Relaxed structures: R3m GeTe(11-20) on P63/mmc SrIn2P2(0001)

4 cells of GeTe(11-20) on 7 of SrIn2P2(0001), with [1-100] along [1-100]; the film is strained by +3.6% and −4.8% in the plane and −0.7% along its normal. The learned potential PET-MAD placed the film on the substrate, for up to three pairs of terminations. DFT then relaxed up to 6 Å on each side of the interface, with the rest of the substrate held and the rest of the film rigid, and the same atoms of each slab alone.

The strained slab of R3m GeTe(11-20) alone (44 Ge and 44 Te atoms), relaxed in r2SCAN+rVV10:
88
Lattice="0 7.1145 0 -14.3765 -3.5573 0 0 0 34.56" pbc="T T F"
Ge -9.502 1.922 6.691
Ge -12.226 -1.362 6.776
Te -9.498 -0.864 6.881
Te -12.068 2.954 6.989
Te -4.921 1.657 7.086
Te -1.219 4.045 7.142
Ge -6.516 3.773 7.358
Ge -2.862 6.158 7.384
Ge -13.747 1.894 9.002
Ge -2.849 2.863 8.987
Ge -6.296 0.439 9.104
Te -8.406 2.579 9.134
Te -1.383 0.5 9.168
Te -4.881 5.109 9.176
Ge -10.066 -2.244 9.293
Te -12.213 -0.372 9.354
Ge -9.94 1.23 11.247
Te -12.152 3.229 11.236
Te -1.347 4.116 11.248
Te -8.473 -1.119 11.267
Ge -2.755 -0.639 11.308
Te -4.898 1.508 11.25
Ge -6.34 3.87 11.321
Ge -13.652 -1.576 11.359
Ge -9.956 -2.369 13.317
Te -12.093 -0.269 13.317
Ge -6.362 0.299 13.317
Te -1.311 0.621 13.317
Ge -13.55 2.078 13.317
Te -8.499 2.399 13.317
Ge -2.768 2.967 13.317
Te -4.905 5.067 13.317
Ge -13.55 -1.48 15.389
Te -8.499 -1.158 15.389
Ge -2.768 -0.59 15.389
Ge -9.956 1.188 15.389
Te -4.905 1.51 15.389
Te -12.093 3.288 15.389
Ge -6.362 3.856 15.389
Te -1.311 4.178 15.389
Ge -9.956 -2.369 17.462
Te -12.093 -0.269 17.462
Ge -6.362 0.299 17.462
Te -1.311 0.621 17.462
Ge -13.55 2.078 17.462
Te -8.499 2.399 17.462
Ge -2.768 2.967 17.462
Te -4.905 5.067 17.462
Ge -13.55 -1.48 19.535
Te -8.499 -1.158 19.535
Ge -2.768 -0.59 19.535
Ge -9.956 1.188 19.535
Te -4.905 1.51 19.535
Te -12.093 3.288 19.535
Ge -6.362 3.856 19.535
Te -1.311 4.178 19.535
Ge -9.956 -2.369 21.608
Te -12.093 -0.269 21.608
Ge -6.362 0.299 21.608
Te -1.311 0.621 21.608
Ge -13.55 2.078 21.608
Te -8.499 2.399 21.608
Ge -2.768 2.967 21.608
Te -4.905 5.067 21.608
Ge -13.601 -1.566 23.534
Ge -2.819 -0.676 23.534
Ge -10.007 1.102 23.534
Ge -6.413 3.77 23.534
Te -8.553 -1.205 23.694
Te -4.959 1.463 23.694
Te -12.148 3.242 23.694
Te -1.365 4.131 23.694
Te -12.148 -0.289 25.674
Te -1.366 0.601 25.674
Te -8.554 2.379 25.674
Te -4.96 5.047 25.674
Ge -10.145 -2.43 25.999
Ge -6.551 0.238 25.999
Ge -13.739 2.016 25.999
Ge -2.957 2.906 25.999
Ge -13.78 -1.704 27.409
Ge -10.186 0.964 27.409
Ge -6.592 3.632 27.409
Ge -2.998 6.3 27.409
Te -8.565 -1.145 27.871
Te -4.971 1.523 27.871
Te -12.159 3.301 27.871
Te -1.377 4.191 27.871
